Relaxed surfaces of YN (Fm-3m)

Miller indices refer to the conventional cell with roughly a = 4.9 Å. A slab's termination, or an adsorbate's site, needn't be the most stable one. Unless it was free, the lattice is the bulk crystal's, which may come from another functional.

A (310) slab (30 N and 30 Y atoms), relaxed in r2SCAN:
60
Lattice="4.8958 0 0 0 15.4819 0 0 0 26.9114" pbc="T T F"
Y 0 0.294 7.716
N 2.448 0.28 7.788
Y 2.448 2.398 8.538
N 0 10.274 8.546
Y 2.448 10.278 8.484
N 0 2.349 8.555
Y 0 4.632 9.316
N 2.448 12.314 9.32
Y 0 12.359 9.299
N 2.448 4.637 9.352
Y 2.448 14.706 9.803
N 0 14.765 9.8
Y 2.448 6.847 10.037
N 0 6.842 10.094
Y 0 9.2 10.563
N 2.448 9.257 10.574
Y 0 1.547 10.797
N 2.448 1.572 10.775
Y 2.448 11.636 11.541
N 0 11.669 11.52
Y 2.448 3.839 11.582
N 0 3.859 11.552
Y 0 6.202 12.308
N 2.448 6.226 12.27
Y 0 13.931 12.308
N 2.448 13.928 12.329
N 0 8.525 13.044
Y 2.448 8.528 13.02
N 0 0.783 13.082
Y 2.448 0.767 13.087
Y 0 10.844 13.825
N 2.448 10.828 13.829
Y 0 3.083 13.891
N 2.448 3.086 13.868
N 0 5.385 14.642
Y 2.448 5.41 14.604
N 0 13.165 14.583
Y 2.448 13.162 14.604
Y 0 7.773 15.329
N 2.448 7.752 15.36
N 2.448 15.424 15.391
Y 0 15.457 15.371
N 0 10.039 16.136
Y 2.448 10.064 16.114
N 0 2.355 16.337
Y 2.448 2.412 16.349
N 2.448 4.77 16.817
Y 0 4.764 16.874
N 2.448 12.328 17.111
Y 0 12.387 17.109
N 0 6.974 17.559
Y 2.448 6.979 17.596
Y 2.448 14.734 17.613
N 0 14.78 17.591
Y 0 1.333 18.428
N 2.448 1.338 18.366
Y 0 9.214 18.373
N 2.448 9.262 18.356
N 0 11.332 19.124
Y 2.448 11.318 19.195

A (310) slab (15 N and 15 Y atoms), relaxed in r2SCAN:
30
Lattice="4.8958 0 0 0 7.741 0 0 0 26.1373" pbc="T T F"
Y 0 0.254 7.708
N 2.448 0.247 7.77
Y 2.448 2.362 8.537
N 0 2.317 8.554
Y 0 4.562 9.287
N 2.448 4.578 9.34
Y 2.448 6.92 9.8
N 0 6.964 9.803
Y 0 1.527 10.785
N 2.448 1.563 10.764
N 0 3.892 11.52
Y 2.448 3.879 11.554
Y 0 6.197 12.275
N 2.448 6.208 12.291
N 0 0.774 13.069
Y 2.448 0.774 13.069
N 2.448 3.082 13.846
Y 0 3.092 13.862
N 0 5.397 14.617
Y 2.448 5.41 14.584
Y 0 0.021 15.353
N 2.448 7.727 15.373
N 0 2.325 16.334
Y 2.448 2.369 16.338
N 2.448 4.711 16.798
Y 0 4.727 16.851
Y 2.448 6.927 17.601
N 0 6.972 17.584
Y 0 1.294 18.43
N 2.448 1.301 18.368

A (110) slab (18 N and 18 Y atoms), relaxed in r2SCAN:
36
Lattice="4.8958 0 0 0 6.9237 0 0 0 30.8784" pbc="T T F"
Y 0 6.922 7.863
N 2.448 6.923 7.904
Y 2.448 1.634 9.43
Y 2.448 5.289 9.432
N 0 1.597 9.451
N 0 5.325 9.452
Y 0 3.461 10.969
N 2.448 3.461 11.036
N 2.448 -0.001 11.117
Y 0 6.923 11.187
N 0 1.741 12.868
Y 2.448 1.745 12.853
N 0 5.184 12.872
Y 2.448 5.179 12.861
Y 0 3.462 14.544
N 2.448 3.459 14.547
Y 0 0 14.58
N 2.448 0.003 14.555
N 0 1.728 16.324
Y 2.448 1.731 16.298
N 0 5.196 16.331
Y 2.448 5.193 16.335
Y 0 3.476 18.017
N 2.448 3.47 18.006
Y 0 6.909 18.025
N 2.448 6.914 18.01
Y 2.448 1.732 19.691
N 0 1.732 19.761
N 0 5.193 19.842
Y 2.448 5.194 19.909
Y 0 0.097 21.449
N 2.448 0.134 21.427
N 2.448 3.329 21.427
Y 0 3.366 21.446
N 0 1.732 22.974
Y 2.448 1.733 23.015

A (210) slab (14 N and 14 Y atoms), relaxed in r2SCAN:
28
Lattice="4.8958 0 0 -2.4479 5.4737 0 0 0 29.5316" pbc="T T F"
Y 0 3.472 7.758
N 2.448 3.45 7.821
N 0 5.364 8.868
Y 2.448 5.41 8.856
Y 2.448 2.149 9.695
N 0 2.216 9.706
Y 0 4.377 10.98
N 2.448 4.41 10.959
Y 0 1.093 12.044
N 2.448 1.097 12.045
N 0 3.266 13.126
Y 2.448 3.269 13.109
N 0 0.007 14.207
Y 2.448 0.004 14.22
Y 0 2.185 15.311
N 2.448 2.183 15.324
N 0 4.397 16.406
Y 2.448 4.394 16.423
N 0 1.092 17.487
Y 2.448 1.097 17.488
Y 0 3.286 18.552
N 2.448 3.253 18.573
Y 0 0.04 19.836
N 0 5.447 19.826
N 0 2.299 20.663
Y 2.448 2.254 20.676
N 2.448 4.213 21.711
Y 0 4.192 21.773
